Relaxed point defects in CdIn4As4S (R3m)

Each is one defect in a periodic cell, named by the atoms that it adds and removes. Nearby atoms may have rearranged, and its site needn't be the most stable one. Unless it was free, the lattice is the bulk crystal's, which may come from another functional.

One interstitial N atom (As28Cd7In28NS7, charge -1), loosely relaxed in r2SCAN+rVV10:
71
Lattice="-8.5509 -7.4053 0 2.1377 -11.1079 0 0 -2.4684 17.4208" pbc="T T T"
Cd -4.255 -14.824 0.045
Cd -2.14 -11.112 0.024
Cd -4.334 -7.382 0.036
Cd -2.162 -3.693 0.046
S -6.517 -16.011 0.656
S -6.447 -8.714 0.79
S -4.278 -12.35 0.905
S 0.009 -12.323 0.916
S -2.199 -8.645 0.9
S -0.025 -4.937 0.902
S -4.273 -4.939 0.967
In -6.68 -16.293 3.106
In -6.69 -8.527 3.293
N -5.072 -17.634 3.397
In -4.335 -12.329 3.426
In -0.005 -12.33 3.437
In -2.328 -8.659 3.412
In 0.14 -5.024 3.43
In -4.108 -4.884 3.498
As -6.343 -13.837 4.179
As -4.517 -9.791 4.226
As -2.131 -13.481 4.27
As -0.193 -9.887 4.273
As -2.026 -6.215 4.251
As -0.063 -2.556 4.259
As -4.214 -16.488 4.58
In -6.332 -13.693 6.839
In -2.128 -13.578 6.91
In -4.283 -9.895 6.877
In 0.037 -9.884 6.913
In -2.099 -6.205 6.89
In 0.023 -2.511 6.897
In -4.136 -17.321 7.01
As -6.385 -11.202 7.739
As -6.353 -18.549 7.751
As -2.117 -11.114 7.775
As 0.054 -7.429 7.789
As -2.119 -3.739 7.775
As -4.208 -14.831 7.897
As -4.169 -7.486 7.867
In -6.405 -18.526 10.392
In -6.401 -11.135 10.393
In -2.139 -11.102 10.421
In 0.032 -7.415 10.43
In -2.138 -3.722 10.417
In -4.253 -14.771 10.506
In -4.245 -7.426 10.486
As -6.384 -16.074 11.308
As -2.119 -16.062 11.339
As 0.007 -12.358 11.278
As -6.404 -8.67 11.283
As -2.095 -8.653 11.33
As 0.015 -4.955 11.292
As -4.259 -12.314 11.361
In -0.024 -12.349 13.928
In -6.432 -8.646 13.934
In -0.008 -4.957 13.937
In -6.412 -16.076 13.951
In -2.139 -16.053 13.978
In -4.285 -12.318 14.002
In -2.152 -8.631 13.961
As -6.414 -13.612 14.798
As -2.141 -13.588 14.844
As -0.019 -9.887 14.792
As -0.016 -2.491 14.775
As -4.266 -17.305 14.85
As -4.286 -9.855 14.855
As -2.131 -6.179 14.86
Cd -6.432 -13.644 17.39
Cd -0.129 -9.819 17.376
Cd 0.003 -2.488 17.369

One interstitial N atom (As28Cd7In28NS7, charge +1), loosely relaxed in r2SCAN+rVV10:
71
Lattice="-8.5509 -7.4053 0 2.1377 -11.1079 0 0 -2.4684 17.4208" pbc="T T T"
Cd -4.333 -14.814 0.02
Cd -2.204 -11.072 0.024
Cd -4.283 -7.365 0.02
Cd -6.489 -11.057 0.076
Cd -0.021 -7.394 0.052
Cd 2.081 -11.165 0.176
Cd -2.152 -3.649 0.191
S -6.459 -16.076 0.915
S -4.334 -12.346 0.876
S -6.413 -8.609 0.935
S -2.162 -8.615 0.903
S -4.309 -4.902 0.92
S -0.022 -4.925 0.943
S -0.098 -12.305 1.003
In -6.443 -16.049 3.424
In -4.297 -12.337 3.389
In -2.15 -8.604 3.408
In -4.303 -4.917 3.43
In -0.057 -12.336 3.493
In -6.433 -8.623 3.457
In -0.02 -4.918 3.46
As -6.418 -13.583 4.249
As -4.266 -9.872 4.229
As -4.291 -17.269 4.288
As -2.183 -13.58 4.317
As -0.026 -9.869 4.273
As -2.161 -6.155 4.29
As -0.027 -2.455 4.293
In -4.291 -17.265 6.936
In -6.398 -13.574 6.892
In -0.015 -9.887 6.902
In -4.235 -9.832 6.86
In -2.175 -6.125 6.943
In -0.042 -2.46 6.945
In -2.155 -13.561 6.964
As -6.376 -11.082 7.661
As -0.005 -7.412 7.69
As -6.422 -18.51 7.807
As -4.283 -14.809 7.829
As -2.141 -11.091 7.823
As -4.289 -7.403 7.813
As -2.16 -3.688 7.88
In -6.284 -11.036 10.258
In 0.022 -7.489 10.294
In -6.404 -18.513 10.447
In -4.272 -14.788 10.468
In -2.13 -11.07 10.473
In -4.304 -7.404 10.462
In -2.191 -3.693 10.561
As 0.098 -4.952 10.923
As -6.407 -16.045 11.319
As -4.258 -12.315 11.334
As -6.43 -8.683 11.345
As -2.117 -8.581 11.321
As -2.174 -16.077 11.392
As 0.01 -12.322 11.352
In 0.549 -5.153 13.403
In -6.433 -16.065 13.962
In -2.391 -16.145 14.03
In -4.128 -12.185 13.983
In -0.126 -12.236 13.974
In -6.608 -8.993 13.988
In -2.069 -8.301 13.956
N -1.235 -4.304 14.238
As -2.164 -13.64 14.848
As -4.2 -9.697 14.84
As -4.482 -17.542 14.851
As -6.213 -13.573 14.886
As -0.065 -9.771 14.876
As -2.172 -5.762 15.013
As -0.433 -2.751 14.995

One interstitial N atom (As28Cd7In28NS7, charge -2, atomic moments summing to 0.7 μB), loosely relaxed in r2SCAN+rVV10:
71
Lattice="-8.5509 -7.4053 0 2.1377 -11.1079 0 0 -2.4684 17.4208" pbc="T T T"
Cd -6.332 -18.43 0.03
Cd -4.371 -14.78 0.035
Cd -2.163 -10.986 0.029
Cd -4.376 -7.499 0.035
Cd -6.367 -11.148 0.051
Cd -0.02 -7.468 0.068
Cd -2.219 -3.659 0.29
S 0.018 -12.053 0.772
S -4.537 -5.085 0.791
S 0.114 -5.023 0.84
S -4.232 -12.329 0.943
S -6.434 -16.022 0.974
S -6.458 -8.705 0.979
S -2.189 -8.585 0.985
N -2.172 -3.674 2.515
In 0.06 -12.695 3.212
In -3.955 -4.785 3.231
In -0.372 -4.726 3.318
In -6.398 -16.064 3.509
In -4.454 -12.397 3.463
In -2.017 -8.802 3.514
In -6.298 -8.487 3.502
As -6.659 -13.544 4.225
As 0.106 -10.136 4.223
As -6.215 -5.998 4.228
As -2.228 -13.495 4.316
As -4.251 -9.925 4.291
As -2.151 -6.375 4.376
As 0.187 -2.361 4.371
In -4.246 -17.252 6.857
In -6.441 -13.566 6.856
In -2.139 -13.568 6.937
In -4.284 -9.877 6.933
In 0.016 -9.896 6.851
In -2.129 -6.216 6.965
In 0.042 -2.429 6.961
As -6.376 -18.475 7.826
As -4.288 -14.803 7.804
As -2.116 -11.095 7.824
As -4.286 -7.417 7.845
As 0.026 -7.446 7.828
As -2.113 -3.714 7.789
As -6.404 -11.135 7.85
In -4.276 -14.817 10.445
In -2.143 -3.707 10.431
In -6.403 -18.488 10.458
In -6.428 -11.119 10.484
In -2.121 -11.068 10.466
In -4.278 -7.405 10.477
In 0.001 -7.411 10.463
As -4.254 -12.346 11.302
As 0.016 -12.349 11.325
As -6.409 -8.647 11.343
As -6.405 -16.037 11.364
As -2.128 -16.049 11.368
As -2.13 -8.625 11.404
As -0.015 -4.952 11.375
In -4.28 -12.343 13.932
In -6.432 -16.029 14.008
In -2.121 -16.05 14.037
In 0.001 -12.344 13.978
In -6.403 -8.629 13.987
In -0.045 -4.951 14.047
In -2.145 -8.597 14.074
As -2.151 -13.565 14.845
As 0.023 -2.463 14.846
As -4.288 -17.272 14.853
As -6.402 -13.564 14.863
As -4.274 -9.908 14.852
As 0.001 -9.894 14.876
As -2.149 -6.166 15.049

One interstitial N atom (As28Cd7In28NS7, atomic moments summing to 0.6 μB), loosely relaxed in r2SCAN+rVV10:
71
Lattice="-8.5509 -7.4053 0 2.1377 -11.1079 0 0 -2.4684 17.4208" pbc="T T T"
Cd -6.341 -11.223 0.026
Cd -2.128 -11.1 0.029
Cd -4.329 -7.42 0.029
Cd -2.062 -3.641 0.016
S -6.054 -16.259 0.138
Cd -0.186 -7.314 0.173
S 0.017 -12.312 0.945
S -4.213 -12.408 0.953
S -6.347 -8.78 0.96
S -2.25 -8.677 0.963
S -4.102 -4.973 0.951
S 0.017 -4.843 0.968
N 1.506 -8.257 1.29
In -6.578 -15.944 3.386
In -4.305 -4.913 3.449
In -4.318 -12.327 3.462
In -0.043 -12.31 3.456
In -6.458 -8.609 3.456
In -2.217 -8.626 3.461
In -0.049 -4.875 3.467
As -4.378 -17.213 4.179
As -2.168 -13.562 4.309
As -6.465 -13.524 4.327
As -4.333 -9.867 4.325
As -0.074 -9.859 4.311
As -2.168 -6.16 4.308
As -0.04 -2.425 4.323
In -4.34 -17.234 6.857
In -2.175 -13.551 6.958
In -6.451 -13.542 6.969
In -0.043 -9.861 6.951
In -4.312 -9.849 6.966
In -2.168 -6.148 6.953
In -0.032 -2.432 6.965
As -6.434 -18.483 7.821
As -4.309 -14.803 7.82
As -6.443 -11.086 7.842
As -2.168 -11.095 7.843
As -4.329 -7.37 7.781
As -0.028 -7.402 7.821
As -2.16 -3.68 7.819
In -4.292 -7.391 10.438
In -6.424 -18.491 10.469
In -4.305 -14.813 10.476
In -6.416 -11.095 10.483
In -2.144 -11.108 10.489
In -0.016 -7.424 10.462
In -2.132 -3.665 10.461
As -2.123 -16.032 11.287
As -4.278 -12.353 11.35
As -6.415 -8.631 11.332
As -2.155 -8.642 11.347
As -0.001 -4.955 11.297
As -6.429 -16.049 11.383
As 0.009 -12.327 11.376
In -2.085 -16.024 13.915
In 0.011 -4.986 13.926
In -6.425 -16.067 14.045
In -4.267 -12.349 13.996
In 0.014 -12.315 14.042
In -2.122 -8.656 14.002
In -6.398 -8.638 13.978
As -4.203 -17.262 14.783
As -2.12 -6.18 14.845
As 0.024 -2.534 14.78
As -6.396 -13.595 14.86
As -2.116 -13.59 14.856
As -4.269 -9.885 14.861
As -0.004 -9.874 14.97
Cd -3.898 -17.232 17.355
Cd -8.45 -10.23 17.353

One interstitial Ni atom (As28Cd7In28NiS7, charge +2, atomic moments summing to 1.5 μB), loosely relaxed in r2SCAN+rVV10:
71
Lattice="-8.5509 -7.4053 0 2.1377 -11.1079 0 0 -2.4684 17.4208" pbc="T T T"
Cd -4.29 -7.393 0.043
Cd -4.276 -14.797 0.057
Cd -6.438 -11.085 0.058
Cd -2.145 -11.102 0.123
Cd 2.11 -11.097 0.105
Cd -0.019 -7.401 0.065
Cd -2.145 -3.686 0.098
S -6.425 -16.03 0.889
S -4.295 -12.335 0.891
S -6.43 -8.623 0.892
S -2.156 -8.63 0.898
S -4.281 -4.93 0.893
S -0.008 -4.93 0.897
S -0.012 -12.34 0.951
In -6.438 -16.032 3.404
In -4.298 -12.333 3.408
In -6.44 -8.625 3.409
In -2.161 -8.621 3.415
In -4.296 -4.925 3.41
In -0.024 -4.923 3.414
In -0.021 -12.336 3.462
As -4.294 -17.274 4.234
As -6.43 -13.574 4.237
As -4.293 -9.871 4.229
As -0.017 -9.864 4.245
As -2.161 -13.579 4.261
As -2.154 -6.163 4.254
As -0.008 -2.471 4.265
In -4.304 -17.273 6.875
In -6.438 -13.572 6.876
In -2.163 -13.573 6.901
In -4.297 -9.865 6.866
In -0.022 -9.862 6.881
In -2.164 -6.158 6.899
In -0.021 -2.469 6.906
As -6.431 -18.513 7.748
As -4.3 -14.816 7.747
As -6.417 -11.115 7.746
As -2.156 -11.101 7.741
As -4.301 -7.411 7.744
As -0.016 -7.405 7.747
As -2.156 -3.701 7.777
In -6.428 -18.485 10.372
In -4.317 -14.804 10.369
In -6.404 -11.105 10.369
In -2.161 -11.07 10.365
In -4.315 -7.413 10.369
In -0.007 -7.409 10.368
In -2.16 -3.692 10.412
As -2.169 -16.053 11.232
As -0.02 -12.319 11.239
As 0.003 -4.938 11.225
As -6.429 -16.041 11.289
As -4.262 -12.347 11.26
As -6.448 -8.653 11.262
As -2.155 -8.611 11.261
In -2.264 -16.122 13.826
In -0.054 -12.195 13.834
In 0.129 -4.987 13.815
In -6.427 -16.043 13.916
In -4.252 -12.324 13.874
In -6.428 -8.674 13.877
In -2.189 -8.617 13.876
Ni -0.015 -14.815 14.737
As -4.33 -17.334 14.864
As -6.352 -13.585 14.864
As -2.087 -13.627 14.912
As -4.287 -9.874 14.851
As -0.04 -9.798 14.872
As -2.116 -6.088 14.887
As -0.094 -2.493 14.895

One interstitial Ni atom (As28Cd7In28NiS7, charge +1, atomic moments summing to 0.8 μB), relaxed in r2SCAN+rVV10:
71
Lattice="-8.5509 -7.4053 0 2.1377 -11.1079 0 0 -2.4684 17.4208" pbc="T T T"
Cd -4.272 -14.797 0.019
Cd -6.432 -11.089 0.02
Cd -4.284 -7.393 0.014
Cd -0.015 -7.404 0.033
Cd -2.142 -11.099 0.083
Cd 2.119 -11.1 0.067
Cd -2.141 -3.686 0.07
S -6.421 -16.032 0.883
S -4.291 -12.338 0.887
S -0.008 -12.338 0.944
S -6.421 -8.627 0.888
S -2.151 -8.628 0.898
S -4.28 -4.93 0.889
S -0.002 -4.932 0.893
In -6.438 -16.028 3.393
In -4.297 -12.334 3.396
In -0.02 -12.334 3.448
In -6.438 -8.624 3.398
In -2.159 -8.618 3.407
In -4.295 -4.922 3.4
In -0.021 -4.922 3.403
As -4.293 -17.271 4.235
As -6.428 -13.573 4.241
As -4.291 -9.871 4.228
As -0.015 -9.862 4.248
As -2.159 -13.577 4.264
As -2.152 -6.159 4.255
As -0.008 -2.469 4.263
In -4.302 -17.269 6.878
In -6.436 -13.57 6.882
In -2.164 -13.571 6.908
In -4.299 -9.866 6.867
In -0.024 -9.863 6.887
In -2.165 -6.155 6.902
In -0.022 -2.467 6.908
As -4.3 -7.411 7.748
As -6.428 -18.51 7.755
As -4.3 -14.814 7.762
As -6.419 -11.112 7.755
As -2.159 -11.1 7.753
As -0.016 -7.405 7.754
As -2.157 -3.7 7.786
In -6.427 -18.492 10.388
In -4.317 -14.799 10.396
In -6.41 -11.102 10.387
In -2.166 -11.077 10.388
In -4.319 -7.412 10.382
In -0.011 -7.407 10.384
In -2.164 -3.693 10.434
As -2.171 -16.057 11.246
As -0.018 -12.32 11.246
As 0.001 -4.94 11.238
As -6.431 -16.045 11.297
As -4.271 -12.343 11.282
As -6.443 -8.654 11.281
As -2.157 -8.615 11.266
In 0.082 -4.975 13.845
In -2.229 -16.153 13.856
In -6.435 -16.04 13.938
In -4.251 -12.336 13.916
In -0.022 -12.214 13.858
In -6.438 -8.699 13.916
In -2.175 -8.593 13.893
Ni -0.08 -14.787 14.704
As -4.328 -17.338 14.837
As -6.37 -13.579 14.837
As -4.264 -9.873 14.83
As -0.044 -9.811 14.849
As -2.105 -13.608 14.889
As -2.109 -6.102 14.879
As -0.087 -2.488 14.874

One interstitial Ni atom (As28Cd7In28NiS7, charge +3, atomic moments summing to 0.7 μB), loosely relaxed in r2SCAN+rVV10:
71
Lattice="-8.5509 -7.4053 0 2.1377 -11.1079 0 0 -2.4684 17.4208" pbc="T T T"
Cd -4.275 -14.796 0.059
Cd -6.44 -11.084 0.064
Cd -2.148 -11.098 0.141
Cd 2.108 -11.095 0.126
Cd -4.288 -7.391 0.061
Cd -0.021 -7.402 0.079
Cd -2.144 -3.682 0.128
S -6.425 -16.029 0.883
S -4.298 -12.336 0.885
S -6.43 -8.623 0.889
S -2.155 -8.629 0.903
S -4.281 -4.929 0.889
S -0.007 -4.932 0.897
S -0.014 -12.338 0.957
In -6.44 -16.034 3.396
In -4.299 -12.338 3.397
In -6.44 -8.629 3.402
In -2.16 -8.625 3.415
In -4.298 -4.927 3.404
In -0.025 -4.928 3.41
In -0.023 -12.341 3.463
As -4.298 -17.275 4.23
As -6.433 -13.577 4.234
As -4.297 -9.875 4.223
As -0.018 -9.866 4.247
As -2.167 -13.581 4.26
As -2.159 -6.165 4.253
As -0.01 -2.474 4.263
In -4.294 -9.87 6.85
In -4.3 -17.274 6.862
In -6.433 -13.573 6.861
In -2.166 -13.574 6.892
In -0.018 -9.867 6.874
In -2.165 -6.16 6.888
In -0.018 -2.471 6.895
As -6.418 -11.111 7.748
As -2.16 -11.097 7.746
As -4.307 -7.412 7.742
As -0.019 -7.403 7.744
As -6.43 -18.511 7.753
As -4.306 -14.814 7.754
As -2.162 -3.697 7.773
In -6.419 -18.485 10.369
In -4.319 -14.798 10.371
In -6.394 -11.097 10.365
In -2.161 -11.066 10.365
In -4.32 -7.412 10.359
In -0.001 -7.408 10.357
In -2.162 -3.689 10.402
As -2.173 -16.05 11.228
As -0.021 -12.311 11.229
As 0.002 -4.929 11.212
As -6.434 -16.037 11.294
As -4.262 -12.34 11.274
As -6.45 -8.651 11.284
As -2.16 -8.597 11.259
In -2.231 -16.183 13.817
In -0.024 -12.189 13.819
In 0.119 -5.002 13.793
In -6.424 -16.04 13.921
In -4.236 -12.351 13.889
In -6.419 -8.706 13.903
In -2.183 -8.623 13.868
Ni -0.059 -14.778 14.71
As -4.332 -17.335 14.864
As -6.362 -13.572 14.867
As -2.069 -13.62 14.925
As -4.267 -9.882 14.864
As -0.044 -9.792 14.879
As -2.092 -6.045 14.912
As -0.124 -2.498 14.909

One interstitial Ni atom (As64Cd16In64NiS16), relaxed in r2SCAN+rVV10:
161
Lattice="-17.1018 0 0 -8.5509 -14.8106 0 -8.5509 4.9369 17.4208" pbc="T T T"
Cd -25.636 -14.791 0.043
Cd -12.831 -14.792 0.046
Cd -23.507 -11.106 0.022
Cd -19.234 -11.109 0.015
Cd -14.961 -11.105 0.023
Cd -10.682 -11.106 0.013
Cd -21.37 -7.407 0.014
Cd -17.097 -7.407 0.016
Cd -12.819 -7.409 0.018
Cd -8.548 -7.409 0.016
Cd -14.958 -3.706 0.017
Cd -10.684 -3.705 0.019
Cd -6.408 -3.705 0.015
Cd -2.134 -3.666 0.001
Cd -12.821 -0.002 0.016
Cd -8.546 -0.001 0.017
S -21.371 -12.346 0.911
S -17.098 -12.346 0.911
S -12.821 -12.327 0.924
S -8.545 -12.328 0.924
S -19.234 -8.642 0.909
S -14.96 -8.638 0.913
S -10.684 -8.643 0.915
S -6.407 -8.638 0.911
S -17.111 -4.931 0.89
S -12.822 -4.942 0.909
S -8.546 -4.942 0.906
S -4.258 -4.932 0.892
S -14.957 -1.24 0.913
S -10.684 -1.237 0.91
S -6.41 -1.239 0.913
S -2.132 -1.216 0.906
In -25.649 -12.341 3.426
In -21.373 -12.344 3.415
In -17.099 -12.344 3.415
In -12.823 -12.341 3.426
In -10.685 -8.651 3.421
In -23.511 -8.644 3.415
In -19.236 -8.643 3.413
In -14.96 -8.643 3.416
In -21.372 -4.939 3.4
In -17.102 -4.939 3.399
In -12.822 -4.944 3.412
In -8.549 -4.945 3.41
In -19.235 -1.238 3.414
In -14.959 -1.237 3.418
In -10.685 -1.235 3.414
In -6.411 -1.238 3.418
As -23.511 -13.579 4.277
As -19.237 -13.577 4.276
As -14.962 -13.579 4.277
As -10.685 -13.58 4.276
As -21.374 -9.876 4.274
As -17.099 -9.876 4.275
As -12.827 -9.876 4.288
As -8.544 -9.876 4.287
As -19.237 -6.172 4.268
As -14.965 -6.171 4.266
As -10.686 -6.18 4.27
As -6.407 -6.173 4.266
As -17.099 -2.473 4.27
As -12.822 -2.475 4.268
As -8.55 -2.477 4.266
As -4.272 -2.473 4.27
In -25.639 -9.89 6.937
In -21.374 -9.886 6.924
In -17.098 -9.886 6.925
In -12.832 -9.891 6.938
In -23.511 -6.179 6.916
In -19.237 -6.176 6.919
In -14.963 -6.178 6.916
In -10.686 -6.191 6.919
In -21.374 -2.474 6.921
In -17.098 -2.474 6.921
In -12.82 -2.483 6.916
In -8.549 -2.486 6.912
In -19.236 1.227 6.925
In -14.958 1.231 6.926
In -10.685 1.222 6.927
In -6.412 1.229 6.926
As -27.787 -11.115 7.803
As -23.499 -11.12 7.826
As -19.236 -11.119 7.803
As -14.974 -11.121 7.826
As -25.646 -7.417 7.799
As -21.374 -7.414 7.795
As -17.1 -7.413 7.794
As -12.829 -7.417 7.799
As -23.511 -3.712 7.796
As -19.237 -3.707 7.799
As -14.961 -3.71 7.797
As -10.686 -3.724 7.79
As -21.375 -0.006 7.799
As -17.097 -0.005 7.799
As -12.823 -0.016 7.789
As -8.548 -0.019 7.785
In -19.236 -11.047 10.436
In -25.644 -7.431 10.447
In -21.377 -7.393 10.442
In -17.096 -7.389 10.441
In -12.83 -7.433 10.447
In -23.513 -3.714 10.446
In -19.237 -3.702 10.447
In -14.957 -3.711 10.446
In -10.686 -3.746 10.437
In -21.376 -0.006 10.448
In -17.094 -0.006 10.448
In -12.815 -0.035 10.435
In -8.552 -0.044 10.43
In -27.789 -11.127 10.45
In -23.476 -11.114 10.483
In -15 -11.114 10.482
As -27.787 -8.657 11.322
As -23.497 -8.644 11.336
As -19.235 -8.601 11.323
As -14.978 -8.644 11.336
As -25.644 -4.963 11.32
As -12.828 -4.964 11.319
As -21.374 -4.932 11.326
As -17.098 -4.929 11.325
As -10.685 -1.281 11.304
As -23.509 -1.249 11.319
As -19.236 -1.233 11.323
As -14.96 -1.245 11.319
As -12.778 2.415 11.335
As -8.589 2.406 11.33
As -21.391 2.462 11.323
As -17.085 2.462 11.323
Ni -10.666 2.139 12.579
In -10.681 -1.265 13.946
In -19.234 -8.659 13.965
In -27.785 -8.644 13.97
In -23.522 -8.622 13.982
In -14.945 -8.62 13.982
In -25.646 -4.941 13.967
In -21.366 -4.936 13.974
In -17.101 -4.936 13.974
In -12.819 -4.94 13.967
In -23.515 -1.243 13.963
In -19.233 -1.234 13.971
In -14.949 -1.24 13.963
In -21.368 2.465 13.967
In -17.099 2.466 13.967
In -12.856 2.524 14.03
In -8.502 2.523 14.03
As -29.922 -9.878 14.843
As -25.649 -9.877 14.844
As -27.784 -6.175 14.841
As -19.234 -6.182 14.84
As -25.647 -2.477 14.842
As -21.373 -2.464 14.844
As -17.093 -2.464 14.843
As -12.819 -2.476 14.841
As -23.503 1.226 14.842
As -19.234 1.234 14.847
As -14.961 1.23 14.84
As -10.682 1.201 14.809
As -21.386 -9.83 14.878
As -17.081 -9.829 14.876
As -23.509 -6.158 14.851
As -14.958 -6.157 14.85
